Relaxed structures from a DFT study of these cases:
- H2 adsorbed on a full inhibitor layer of trimethoxy(propyl)silane (bound by Si(nPr)(OMe)3 + H* → SiC5H13O2* + CH4O; 1.6 per nm²) on amorphous Ta2O5 with 4.7 OH per nm²
- the reaction C5H13O3Si* + H2 → C5H14O3Si + H* at a full inhibitor layer of trimethoxy(propyl)silane (bound by Si(nPr)(OMe)3 + H* → SiC5H13O2* + CH4O; 1.6 per nm²) on amorphous Ta2O5 with 4.7 OH per nm²
- the reaction C5H13O2Si* + H2 → C5H14O2Si + H* at a full inhibitor layer of trimethoxy(propyl)silane (bound by Si(nPr)(OMe)3 + H* → SiC5H13O2* + CH4O; 1.6 per nm²) on amorphous Ta2O5 with 4.7 OH per nm²

They can include metastable forms and reference structures, such as a clean host or a free molecule. Learned potentials proposed many of the starting structures, and made any amorphous part.

A slab (C10H36O70Si2Ta24), relaxed in r2SCAN+rVV10 with the first 49 atoms held:
142
Lattice="11.1278 0 0 -0.443 11.4116 0 0 0 32.5" pbc="T T F"
H 3.724 9.519 6
H 2.882 7.387 6.176
O 2.842 9.295 6.318
O 2.924 6.495 6.567
H 0.595 9.244 6.573
H 1.854 0.684 7.546
O 0.745 9.534 7.479
H 6.773 5.905 7.679
O 9.882 7.999 7.74
O 7.698 6.181 7.752
O 4.599 10.291 7.785
O 2.536 0.328 8.125
O 4.84 5.154 8.054
Ta 2.679 9.712 8.248
Ta 3.183 6.081 8.387
O 7.596 0.341 8.471
O 9.711 10.951 8.577
H 5.228 4.593 8.747
O 1.61 5.16 8.701
O 10.525 2.332 8.774
O 10.202 5.142 8.752
Ta 9.133 6.652 8.841
O 3.209 7.957 8.753
Ta 5.841 0.005 9.033
O 1.934 2.64 8.963
Ta 10.502 9.309 9.037
O 4.866 1.625 9.154
Ta 9.224 1.087 9.33
Ta 0.371 3.85 9.551
O 7.918 2.576 9.663
O 1.227 9.525 9.707
Ta 3.028 1.444 9.814
O 8.508 8.423 9.819
O 3.427 10.754 9.916
O -0.254 7.551 10.129
O 3.652 5.793 10.381
O 8.093 5.995 10.474
O 5.946 4.169 10.618
O 5.814 10.594 10.649
Ta 7.89 4.029 10.814
O 9.86 3.814 10.904
O 9.649 0.663 11.041
O 5.704 8.032 10.97
O 10.435 9.963 11.014
O 1.763 1.004 11.234
O 3.557 2.826 11.165
O 1.224 3.877 11.188
Ta 7.494 7.897 11.373
O 2.809 8.551 11.393
Ta 4.322 4.607 11.556
Ta 0.803 8.416 11.563
Ta 4.37 9.516 11.598
Ta -0.203 11.4 12.212
O 1.278 6.794 12.497
O 7.691 9.404 12.478
O 3.788 11.196 12.529
O -0.045 2.017 12.56
O 8.001 3.519 12.583
Ta 1.948 2.712 12.712
O 10.218 8.093 12.712
O 1.007 9.982 12.713
Ta 10.041 3.603 12.947
O 5.386 5.454 12.912
O 2.915 4.618 12.969
O 9.96 5.441 12.981
O 7.691 6.828 13.003
O 4.808 8.974 13.345
O 3.572 2.305 13.688
O 9.727 11.078 13.688
O 1.648 0.875 13.76
O 0.762 3.921 13.783
Ta 3.509 0.397 14.097
Ta 1.733 5.808 14.096
Ta 9.641 7.028 14.091
O 7.255 0.044 14.207
Ta 8.191 10.184 14.167
Ta 6.504 5.913 14.343
O 3 7.138 14.539
O 9.406 3.178 14.733
O 0.129 6.637 14.949
O 8.673 8.5 14.979
O 2.933 10.073 15.011
O 8.371 5.698 15.14
Ta 4.077 8.57 15.14
O 5.64 7.188 15.266
O 4.885 0.814 15.435
O 6.345 4.333 15.404
H 0.423 2.375 15.709
O 2.109 4.919 15.807
Ta 8.134 3.803 15.936
O 5.674 9.715 15.878
H -0.022 11.269 15.873
Ta 6.607 0.398 16.057
O 8.098 10.84 16.159
O 7.414 2.093 16.332
H 2.517 1.2 16.477
H 6.084 9.201 16.602
C 0.759 2.44 16.745
H 4.275 3.728 16.783
H 8.395 10.301 16.897
C 0.373 11.325 16.889
O 3.731 8.211 17.027
C 1.599 1.207 17.087
Si 1.538 4.099 17.08
H 0.987 10.438 17.059
H 7.657 7.111 17.25
H 10.971 2.4 17.352
O 8.865 4.297 17.578
H 1.296 6.806 17.55
H 10.654 11.301 17.58
H 9.823 4.531 17.73
C 4.049 3.535 17.835
O 0.312 4.974 17.786
H 10.675 6.883 17.832
O 6.348 0.085 17.893
H 6.34 6.094 17.862
H 4.162 2.465 18.034
H 3.052 10.781 18.009
H 1.96 1.277 18.118
C 0.467 6.362 18.106
C 6.95 6.979 18.069
O 2.736 3.97 18.191
O 6.151 8.159 18.176
Si 4.523 8.191 18.442
H 4.772 4.076 18.452
H 5.53 10.784 18.452
H 3.62 5.98 18.952
H 7.499 6.822 18.999
C 3.186 10.437 19.036
O 4.393 9.681 19.15
H 0.642 6.466 19.178
H 2.316 9.842 19.329
C 3.873 6.864 19.545
H 3.267 11.298 19.7
H 2.904 7.237 19.906
H 5.683 6.047 20.399
C 4.737 6.472 20.748
H 3.762 4.567 21.073
H 5.001 7.363 21.328
C 4.034 5.459 21.643
H 3.112 5.879 22.053
H 4.665 5.152 22.479

A slab (C10H38O70Si2Ta24), relaxed in r2SCAN+rVV10 with the first 49 atoms held:
144
Lattice="11.1278 0 0 -0.443 11.4116 0 0 0 32.5" pbc="T T F"
H 3.724 9.519 6
H 2.882 7.387 6.176
O 2.842 9.295 6.318
O 2.924 6.495 6.567
H 0.595 9.244 6.573
H 1.854 0.684 7.546
O 0.745 9.534 7.479
H 6.773 5.905 7.679
O 9.882 7.999 7.74
O 7.698 6.181 7.752
O 4.599 10.291 7.785
O 2.536 0.328 8.125
O 4.84 5.154 8.054
Ta 2.679 9.712 8.248
Ta 3.183 6.081 8.387
O 7.596 0.341 8.471
O 9.711 10.951 8.577
H 5.228 4.593 8.747
O 1.61 5.16 8.701
O 10.525 2.332 8.774
O 10.202 5.142 8.752
Ta 9.133 6.652 8.841
O 3.209 7.957 8.753
Ta 5.841 0.005 9.033
O 1.934 2.64 8.963
Ta 10.502 9.309 9.037
O 4.866 1.625 9.154
Ta 9.224 1.087 9.33
Ta 0.371 3.85 9.551
O 7.918 2.576 9.663
O 1.227 9.525 9.707
Ta 3.028 1.444 9.814
O 8.508 8.423 9.819
O 3.427 10.754 9.916
O -0.254 7.551 10.129
O 3.652 5.793 10.381
O 8.093 5.995 10.474
O 5.946 4.169 10.618
O 5.814 10.594 10.649
Ta 7.89 4.029 10.814
O 9.86 3.814 10.904
O 9.649 0.663 11.041
O 5.704 8.032 10.97
O 10.435 9.963 11.014
O 1.763 1.004 11.234
O 3.557 2.826 11.165
O 1.224 3.877 11.188
Ta 7.494 7.897 11.373
O 2.809 8.551 11.393
Ta 4.322 4.608 11.557
Ta 0.804 8.418 11.559
Ta 4.373 9.515 11.598
Ta -0.208 11.4 12.218
O 1.266 6.787 12.479
O 7.694 9.405 12.47
O 3.786 11.198 12.517
O -0.044 2.022 12.557
O 8.006 3.518 12.586
Ta 1.947 2.712 12.708
O 10.213 8.092 12.709
O 1 9.979 12.717
O 5.384 5.46 12.913
Ta 10.043 3.604 12.951
O 2.915 4.614 12.965
O 9.962 5.441 12.986
O 7.69 6.828 13.003
O 4.814 8.99 13.35
O 1.638 0.864 13.75
O 3.567 2.296 13.681
O 9.709 11.093 13.689
O 0.768 3.92 13.796
Ta 3.493 0.385 14.082
Ta 1.727 5.813 14.082
Ta 9.638 7.032 14.09
Ta 8.178 10.185 14.163
O 6.755 11.409 14.2
Ta 6.496 5.925 14.347
O 3.006 7.147 14.473
O 9.419 3.171 14.741
O 0.13 6.647 14.944
O 8.66 8.502 14.97
O 2.907 10.067 15
O 8.366 5.696 15.142
Ta 4.054 8.565 15.134
O 5.636 7.208 15.267
O 6.331 4.349 15.407
O 4.834 0.807 15.456
H 0.507 2.365 15.785
O 2.152 4.997 15.812
Ta 8.124 3.796 15.92
O 5.597 9.724 15.946
Ta 6.568 0.392 16.054
H 2.16 1.986 16.187
O 8.053 10.834 16.151
O 7.385 2.087 16.276
H 10.917 0.046 16.403
C 1.223 2.382 16.61
H 6.021 9.207 16.658
H 1 11.02 16.799
H 8.373 10.334 16.908
H 4.464 3.897 17.019
O 3.648 8.158 17.001
Si 1.641 4.122 17.071
C 0.524 0.037 17.209
H 7.517 7.04 17.376
O 8.85 4.234 17.578
H 1.107 6.759 17.598
C 0.751 1.453 17.729
H 9.827 4.394 17.711
O 0.298 4.834 17.74
H 3.041 10.949 17.835
O 6.347 0.129 17.906
H 6.105 6.085 17.864
H 10.493 6.658 17.915
H 4.04 2.476 18.001
C 4.072 3.571 17.987
H -0.276 10.78 17.998
C 0.334 6.211 18.143
C 6.751 6.922 18.144
H 10.946 1.837 18.158
O 2.782 4.122 18.248
O 6.019 8.146 18.246
Si 4.381 8.237 18.444
H 5.467 10.841 18.437
H 1.48 1.448 18.547
H 8.911 9.384 18.74
H 4.75 3.902 18.778
H 8.166 9.371 18.769
C 3.07 10.545 18.85
O 4.26 9.775 19.041
H 2.174 9.94 19.012
H 3.543 6.05 19.146
H 7.233 6.7 19.098
H 0.524 6.268 19.216
C 3.688 7.018 19.637
H 3.083 11.364 19.568
H 2.671 7.365 19.867
H 5.477 6.478 20.725
C 4.471 6.85 20.944
H 3.642 4.911 21.44
H 4.608 7.824 21.426
C 3.778 5.891 21.904
H 2.787 6.264 22.175
H 4.349 5.757 22.824

A slab (C10H38O70Si2Ta24), relaxed in r2SCAN+rVV10 with the first 49 atoms held:
144
Lattice="11.1278 0 0 -0.443 11.4116 0 0 0 32.5" pbc="T T F"
H 3.724 9.519 6
H 2.882 7.387 6.176
O 2.842 9.295 6.318
O 2.924 6.495 6.567
H 0.595 9.244 6.573
H 1.854 0.684 7.546
O 0.745 9.534 7.479
H 6.773 5.905 7.679
O 9.882 7.999 7.74
O 7.698 6.181 7.752
O 4.599 10.291 7.785
O 2.536 0.328 8.125
O 4.84 5.154 8.054
Ta 2.679 9.712 8.248
Ta 3.183 6.081 8.387
O 7.596 0.341 8.471
O 9.711 10.951 8.577
H 5.228 4.593 8.747
O 1.61 5.16 8.701
O 10.525 2.332 8.774
O 10.202 5.142 8.752
Ta 9.133 6.652 8.841
O 3.209 7.957 8.753
Ta 5.841 0.005 9.033
O 1.934 2.64 8.963
Ta 10.502 9.309 9.037
O 4.866 1.625 9.154
Ta 9.224 1.087 9.33
Ta 0.371 3.85 9.551
O 7.918 2.576 9.663
O 1.227 9.525 9.707
Ta 3.028 1.444 9.814
O 8.508 8.423 9.819
O 3.427 10.754 9.916
O -0.254 7.551 10.129
O 3.652 5.793 10.381
O 8.093 5.995 10.474
O 5.946 4.169 10.618
O 5.814 10.594 10.649
Ta 7.89 4.029 10.814
O 9.86 3.814 10.904
O 9.649 0.663 11.041
O 5.704 8.032 10.97
O 10.435 9.963 11.014
O 1.763 1.004 11.234
O 3.557 2.826 11.165
O 1.224 3.877 11.188
Ta 7.494 7.897 11.373
O 2.809 8.551 11.393
Ta 4.323 4.607 11.556
Ta 0.805 8.42 11.558
Ta 4.372 9.516 11.6
Ta -0.206 11.4 12.217
O 1.267 6.789 12.475
O 7.695 9.406 12.469
O 3.791 11.202 12.518
O -0.044 2.02 12.559
O 8.005 3.511 12.584
Ta 1.946 2.715 12.71
O 10.219 8.098 12.714
O 1.006 9.983 12.715
O 5.383 5.456 12.916
Ta 10.042 3.604 12.951
O 2.912 4.62 12.962
O 9.947 5.442 12.966
O 7.686 6.825 13.001
O 4.81 8.988 13.351
O 3.573 2.309 13.677
O 9.721 11.085 13.693
O 1.647 0.873 13.761
O 0.765 3.924 13.795
Ta 3.506 0.402 14.083
Ta 1.729 5.815 14.078
Ta 9.632 7.025 14.08
O 7.227 0.019 14.198
Ta 8.185 10.182 14.162
Ta 6.493 5.924 14.349
O 2.98 7.177 14.491
O 9.421 3.183 14.743
O 0.114 6.599 14.933
O 8.645 8.491 14.965
O 2.924 10.088 15.012
O 8.363 5.699 15.139
Ta 4.059 8.575 15.143
O 5.629 7.206 15.267
O 4.852 0.83 15.449
O 6.333 4.348 15.412
H 0.537 9.456 15.37
O 2.173 4.999 15.802
H 0.475 2.373 15.88
Ta 8.128 3.806 15.927
H 0.079 9.199 15.898
O 5.611 9.741 15.921
Ta 6.581 0.403 16.048
O 8.061 10.822 16.153
O 7.408 2.092 16.286
H 2.078 1.932 16.416
H 6.039 9.225 16.638
H 10.768 0.157 16.74
C 1.153 2.438 16.736
H 8.358 10.302 16.905
O 3.688 8.171 17.023
H 4.466 4.036 17.066
Si 1.628 4.187 17.086
H 0.787 11.133 17.335
H 7.665 7.16 17.39
C 0.303 0.231 17.603
O 8.855 4.265 17.579
H 1.181 6.83 17.628
H 10.537 6.8 17.648
H 9.826 4.463 17.706
O 0.288 4.938 17.716
H 2.994 10.737 17.697
H 6.258 6.186 17.847
O 6.36 0.144 17.899
C 0.563 1.692 17.937
H 4.026 2.58 17.985
C 4.058 3.674 18.015
C 0.307 6.331 18.055
C 6.872 7.046 18.13
H 10.753 2.17 18.242
O 6.107 8.256 18.16
O 2.763 4.217 18.27
Si 4.473 8.272 18.44
H 5.498 10.857 18.443
H 10.533 11.104 18.441
H 1.236 1.774 18.798
H 4.719 3.975 18.83
C 3.104 10.574 18.772
O 4.275 9.797 19.043
H 3.678 6.081 19.117
H 0.315 6.432 19.141
H 7.313 6.862 19.112
H 2.21 10.076 19.153
H 3.663 0.122 19.274
C 3.955 6.99 19.659
H 1.956 7.785 19.913
H 4.808 6.727 20.297
C 2.774 7.42 20.543
H 1.963 5.429 20.79
H 3.071 8.267 21.168
C 2.266 6.276 21.41
H 1.414 6.58 22.022
H 3.052 5.924 22.083

A slab (C10H36O70Si2Ta24), relaxed in r2SCAN+rVV10 with the first 49 atoms held:
142
Lattice="11.1278 0 0 -0.443 11.4116 0 0 0 32.5" pbc="T T F"
H 3.724 9.519 6
H 2.882 7.387 6.176
O 2.842 9.295 6.318
O 2.924 6.495 6.567
H 0.595 9.244 6.573
H 1.854 0.684 7.546
O 0.745 9.534 7.479
H 6.773 5.905 7.679
O 9.882 7.999 7.74
O 7.698 6.181 7.752
O 4.599 10.291 7.785
O 2.536 0.328 8.125
O 4.84 5.154 8.054
Ta 2.679 9.712 8.248
Ta 3.183 6.081 8.387
O 7.596 0.341 8.471
O 9.711 10.951 8.577
H 5.228 4.593 8.747
O 1.61 5.16 8.701
O 10.525 2.332 8.774
O 10.202 5.142 8.752
Ta 9.133 6.652 8.841
O 3.209 7.957 8.753
Ta 5.841 0.005 9.033
O 1.934 2.64 8.963
Ta 10.502 9.309 9.037
O 4.866 1.625 9.154
Ta 9.224 1.087 9.33
Ta 0.371 3.85 9.551
O 7.918 2.576 9.663
O 1.227 9.525 9.707
Ta 3.028 1.444 9.814
O 8.508 8.423 9.819
O 3.427 10.754 9.916
O -0.254 7.551 10.129
O 3.652 5.793 10.381
O 8.093 5.995 10.474
O 5.946 4.169 10.618
O 5.814 10.594 10.649
Ta 7.89 4.029 10.814
O 9.86 3.814 10.904
O 9.649 0.663 11.041
O 5.704 8.032 10.97
O 10.435 9.963 11.014
O 1.763 1.004 11.234
O 3.557 2.826 11.165
O 1.224 3.877 11.188
Ta 7.494 7.897 11.373
O 2.809 8.551 11.393
Ta 4.322 4.608 11.557
Ta 0.804 8.418 11.56
Ta 4.372 9.515 11.598
Ta -0.208 11.4 12.217
O 1.268 6.788 12.482
O 7.692 9.406 12.47
O 3.784 11.197 12.519
O -0.045 2.022 12.556
O 8.006 3.521 12.587
Ta 1.947 2.711 12.708
O 10.215 8.093 12.71
O 1.002 9.98 12.716
O 5.385 5.46 12.912
Ta 10.044 3.604 12.951
O 2.915 4.615 12.966
O 9.964 5.442 12.986
O 7.692 6.828 13.003
O 4.814 8.988 13.349
O 3.566 2.293 13.68
O 9.71 11.09 13.689
O 1.636 0.864 13.75
O 0.769 3.92 13.795
Ta 3.489 0.383 14.083
Ta 1.728 5.812 14.085
Ta 9.64 7.032 14.091
O 7.207 0.009 14.2
Ta 8.177 10.185 14.162
Ta 6.498 5.925 14.346
O 3.008 7.144 14.482
O 9.421 3.17 14.74
O 0.132 6.649 14.946
O 8.661 8.504 14.971
O 2.908 10.065 15.002
O 8.368 5.696 15.141
Ta 4.059 8.565 15.136
O 5.639 7.207 15.267
O 6.334 4.348 15.406
O 4.833 0.81 15.452
H 0.539 2.348 15.772
O 2.15 4.989 15.813
Ta 8.127 3.797 15.92
O 5.608 9.728 15.932
Ta 6.566 0.397 16.051
H 2.181 1.963 16.217
O 8.054 10.835 16.153
O 7.387 2.089 16.278
H 10.928 0.042 16.383
C 1.236 2.367 16.614
H 6.025 9.217 16.654
H 0.989 11 16.843
H 8.371 10.324 16.903
H 4.462 3.877 17.003
O 3.668 8.166 17.007
Si 1.65 4.109 17.073
C 0.505 0.031 17.216
H 7.543 7.087 17.327
H 0.965 6.783 17.516
O 8.857 4.236 17.576
C 0.73 1.45 17.729
H 9.836 4.387 17.708
O 0.305 4.813 17.751
O 6.339 0.135 17.901
H 6.18 6.117 17.913
H 3.05 10.951 17.85
H 4.069 2.483 18.036
C 4.087 3.577 17.986
H -0.331 10.786 17.998
H 10.918 1.845 18.131
C 6.815 6.982 18.132
O 2.793 4.118 18.248
C 0.36 6.178 18.194
H 10.469 6.569 18.2
O 6.055 8.19 18.222
Si 4.418 8.246 18.443
H 5.474 10.847 18.443
H 1.438 1.447 18.565
H 4.772 3.942 18.755
C 3.074 10.534 18.861
H 2.183 9.917 19.007
H 3.617 6.041 19.131
H 7.34 6.809 19.073
O 4.27 9.776 19.053
H 0.775 6.218 19.202
C 3.767 7.002 19.634
H 3.071 11.344 19.589
H 2.754 7.34 19.893
H 5.586 6.465 20.673
C 4.58 6.82 20.92
H 3.79 4.86 21.396
H 4.715 7.785 21.417
C 3.92 5.833 21.875
H 2.929 6.185 22.172
H 4.512 5.691 22.781

A slab (C5H24O68SiTa24), relaxed in r2SCAN+rVV10 with the first 49 atoms held:
122
Lattice="11.1278 0 0 -0.443 11.4116 0 0 0 32.5" pbc="T T F"
H 3.724 9.519 6
H 2.882 7.387 6.176
O 2.842 9.295 6.318
O 2.924 6.495 6.567
H 0.595 9.244 6.573
H 1.854 0.684 7.546
O 0.745 9.534 7.479
H 6.773 5.905 7.679
O 9.882 7.999 7.74
O 7.698 6.181 7.752
O 4.599 10.291 7.785
O 2.536 0.328 8.125
O 4.84 5.154 8.054
Ta 2.679 9.712 8.248
Ta 3.183 6.081 8.387
O 7.596 0.341 8.471
O 9.711 10.951 8.577
H 5.228 4.593 8.747
O 1.61 5.16 8.701
O 10.525 2.332 8.774
O 10.202 5.142 8.752
Ta 9.133 6.652 8.841
O 3.209 7.957 8.753
Ta 5.841 0.005 9.033
O 1.934 2.64 8.963
Ta 10.502 9.309 9.037
O 4.866 1.625 9.154
Ta 9.224 1.087 9.33
Ta 0.371 3.85 9.551
O 7.918 2.576 9.663
O 1.227 9.525 9.707
Ta 3.028 1.444 9.814
O 8.508 8.423 9.819
O 3.427 10.754 9.916
O -0.254 7.551 10.129
O 3.652 5.793 10.381
O 8.093 5.995 10.474
O 5.946 4.169 10.618
O 5.814 10.594 10.649
Ta 7.89 4.029 10.814
O 9.86 3.814 10.904
O 9.649 0.663 11.041
O 5.704 8.032 10.97
O 10.435 9.963 11.014
O 1.763 1.004 11.234
O 3.557 2.826 11.165
O 1.224 3.877 11.188
Ta 7.494 7.897 11.373
O 2.809 8.551 11.393
Ta 4.317 4.608 11.552
Ta 0.805 8.413 11.562
Ta 4.37 9.521 11.585
Ta -0.209 11.399 12.218
O 1.249 6.786 12.46
O 7.696 9.398 12.477
O 3.768 11.188 12.512
O -0.04 2.027 12.56
O 8.004 3.513 12.588
Ta 1.955 2.714 12.714
O 10.201 8.087 12.722
O 0.997 9.981 12.72
O 5.37 5.507 12.876
Ta 10.03 3.583 12.978
O 2.911 4.601 12.952
O 9.966 5.42 13.013
O 7.696 6.815 12.999
O 4.855 9.013 13.334
O 3.584 2.279 13.657
O 9.705 11.092 13.689
O 1.633 0.874 13.773
O 0.785 3.907 13.846
Ta 3.481 0.378 14.081
Ta 1.692 5.782 14.07
Ta 9.632 7.022 14.098
Ta 8.185 10.172 14.172
O 6.747 11.378 14.224
Ta 6.488 5.922 14.314
O 2.977 7.211 14.313
O 9.396 3.15 14.752
O 0.119 6.646 14.947
O 8.646 8.488 14.979
O 2.898 10.063 15
Ta 4.028 8.54 15.056
O 8.327 5.675 15.169
O 5.619 7.186 15.245
O 6.286 4.264 15.263
O 4.83 0.793 15.454
O 2.34 5.208 15.784
Ta 8.025 3.762 15.877
O 5.537 9.704 15.984
Ta 6.534 0.337 16.069
O 8.04 10.787 16.176
O 7.385 2.04 16.293
H 2.792 5.797 16.398
H 5.951 9.172 16.692
O 3.588 7.965 16.9
H 8.324 10.222 16.899
H 7.541 7.066 17.513
O 8.522 4.273 17.635
H 2.5 10.274 17.647
H 6.092 6.08 17.749
O 6.304 0.092 17.934
C 6.68 6.905 18.161
O 5.923 8.116 18.227
H 8.603 3.65 18.361
Si 4.274 8.136 18.354
H 5.374 10.805 18.413
C 2.837 10.392 18.679
H 3.477 0.034 18.873
O 4.054 9.673 18.907
H 3.895 5.861 19.144
H 7.029 6.631 19.159
H 2.058 10.042 19.361
H 2.551 6.9 19.526
C 3.647 6.857 19.534
C 4.169 7.007 20.967
H 5.263 6.977 20.966
H 3.9 7.997 21.348
H 3.923 4.936 21.558
C 3.631 5.931 21.902
H 2.54 5.959 21.939
H 4.005 6.058 22.919

A molecule (C5H14O2Si), relaxed in r2SCAN+rVV10:
22
C5H14O2Si
Si 0.043 0.556 -0.273
C -0.989 -2.634 -0.131
C -1.549 -1.658 -1.158
C -1.6 -0.209 -0.655
H -1.013 -3.659 -0.506
H 0.045 -2.395 0.127
H -1.567 -2.599 0.795
H -0.948 -1.706 -2.071
H -2.557 -1.975 -1.443
H -2.087 0.432 -1.397
H -2.216 -0.148 0.25
C 1.858 0.118 1.695
O 0.521 0.099 1.227
H 2.021 -0.756 2.327
H 2.041 1.016 2.29
H 2.577 0.09 0.87
C 0.903 3.087 -0.134
O -0.153 2.179 -0.399
H 1.84 2.764 -0.604
H 0.63 4.06 -0.541
H 1.067 3.191 0.942
H 1.131 0.147 -1.212

A slab (C10H38O70Si2Ta24), relaxed in r2SCAN+rVV10 with the first 49 atoms held:
144
Lattice="11.1278 0 0 -0.443 11.4116 0 0 0 32.5" pbc="T T F"
H 3.724 9.519 6
H 2.882 7.387 6.176
O 2.842 9.295 6.318
O 2.924 6.495 6.567
H 0.595 9.244 6.573
H 1.854 0.684 7.546
O 0.745 9.534 7.479
H 6.773 5.905 7.679
O 9.882 7.999 7.74
O 7.698 6.181 7.752
O 4.599 10.291 7.785
O 2.536 0.328 8.125
O 4.84 5.154 8.054
Ta 2.679 9.712 8.248
Ta 3.183 6.081 8.387
O 7.596 0.341 8.471
O 9.711 10.951 8.577
H 5.228 4.593 8.747
O 1.61 5.16 8.701
O 10.525 2.332 8.774
O 10.202 5.142 8.752
Ta 9.133 6.652 8.841
O 3.209 7.957 8.753
Ta 5.841 0.005 9.033
O 1.934 2.64 8.963
Ta 10.502 9.309 9.037
O 4.866 1.625 9.154
Ta 9.224 1.087 9.33
Ta 0.371 3.85 9.551
O 7.918 2.576 9.663
O 1.227 9.525 9.707
Ta 3.028 1.444 9.814
O 8.508 8.423 9.819
O 3.427 10.754 9.916
O -0.254 7.551 10.129
O 3.652 5.793 10.381
O 8.093 5.995 10.474
O 5.946 4.169 10.618
O 5.814 10.594 10.649
Ta 7.89 4.029 10.814
O 9.86 3.814 10.904
O 9.649 0.663 11.041
O 5.704 8.032 10.97
O 10.435 9.963 11.014
O 1.763 1.004 11.234
O 3.557 2.826 11.165
O 1.224 3.877 11.188
Ta 7.494 7.897 11.373
O 2.809 8.551 11.393
Ta 4.322 4.607 11.556
Ta 0.803 8.416 11.563
Ta 4.37 9.515 11.598
Ta -0.203 11.4 12.212
O 1.278 6.795 12.496
O 7.689 9.403 12.478
O 3.786 11.194 12.53
O -0.045 2.018 12.56
O 8.002 3.521 12.584
Ta 1.948 2.711 12.712
O 10.218 8.093 12.711
O 1.007 9.982 12.713
Ta 10.042 3.604 12.947
O 5.387 5.453 12.911
O 2.916 4.618 12.969
O 9.962 5.442 12.981
O 7.693 6.827 13.002
O 4.806 8.973 13.346
O 3.571 2.303 13.687
O 9.726 11.078 13.687
O 1.647 0.874 13.761
O 0.763 3.921 13.784
Ta 3.506 0.394 14.098
Ta 1.733 5.808 14.096
Ta 9.642 7.03 14.091
O 7.256 0.049 14.205
Ta 8.19 10.186 14.167
Ta 6.506 5.912 14.342
O 3 7.138 14.539
O 9.406 3.178 14.732
O 0.13 6.64 14.948
O 8.674 8.501 14.978
O 2.935 10.073 15.018
O 8.373 5.698 15.139
Ta 4.079 8.569 15.143
O 5.645 7.19 15.263
O 4.884 0.817 15.433
O 6.348 4.334 15.405
H 0.42 2.381 15.712
O 2.107 4.922 15.806
Ta 8.137 3.804 15.936
O 5.673 9.72 15.874
H -0.037 11.277 15.882
Ta 6.606 0.401 16.056
O 8.096 10.84 16.158
O 7.417 2.095 16.334
H 2.509 1.199 16.48
H 6.086 9.207 16.598
C 0.756 2.447 16.749
H 4.271 3.744 16.779
H 8.391 10.3 16.896
C 0.36 11.334 16.897
O 3.745 8.196 17.031
C 1.593 1.212 17.091
Si 1.538 4.106 17.082
H 0.968 10.443 17.069
H 7.717 7.17 17.246
H 10.969 2.409 17.356
H 1.261 6.828 17.509
O 8.874 4.301 17.577
H 10.641 11.316 17.589
H 9.833 4.543 17.72
C 4.049 3.548 17.832
O 0.313 4.984 17.787
H 6.403 6.126 17.817
O 6.345 0.09 17.891
H 10.666 6.883 17.927
H 4.163 2.478 18.027
C 6.996 7.016 18.049
H 3.028 10.739 17.994
H 1.956 1.282 18.122
C 0.481 6.368 18.12
O 2.736 3.981 18.192
O 6.177 8.183 18.152
H 4.772 4.088 18.449
Si 4.55 8.186 18.44
H 5.524 10.789 18.447
H 3.584 6.006 18.944
H 7.526 6.856 18.99
C 3.183 10.419 19.026
O 4.4 9.679 19.137
H 0.737 6.456 19.177
H 2.325 9.821 19.347
C 3.939 6.842 19.553
H 3.266 11.295 19.669
H 3.033 7.254 20.02
H 9.141 5.038 20.184
H 5.72 5.801 20.204
C 4.885 6.345 20.655
H 9.356 5.468 20.75
H 6.032 8.168 20.975
H 4.352 5.613 21.269
C 5.427 7.457 21.545
H 4.613 8.023 22.004
H 6.05 7.054 22.345
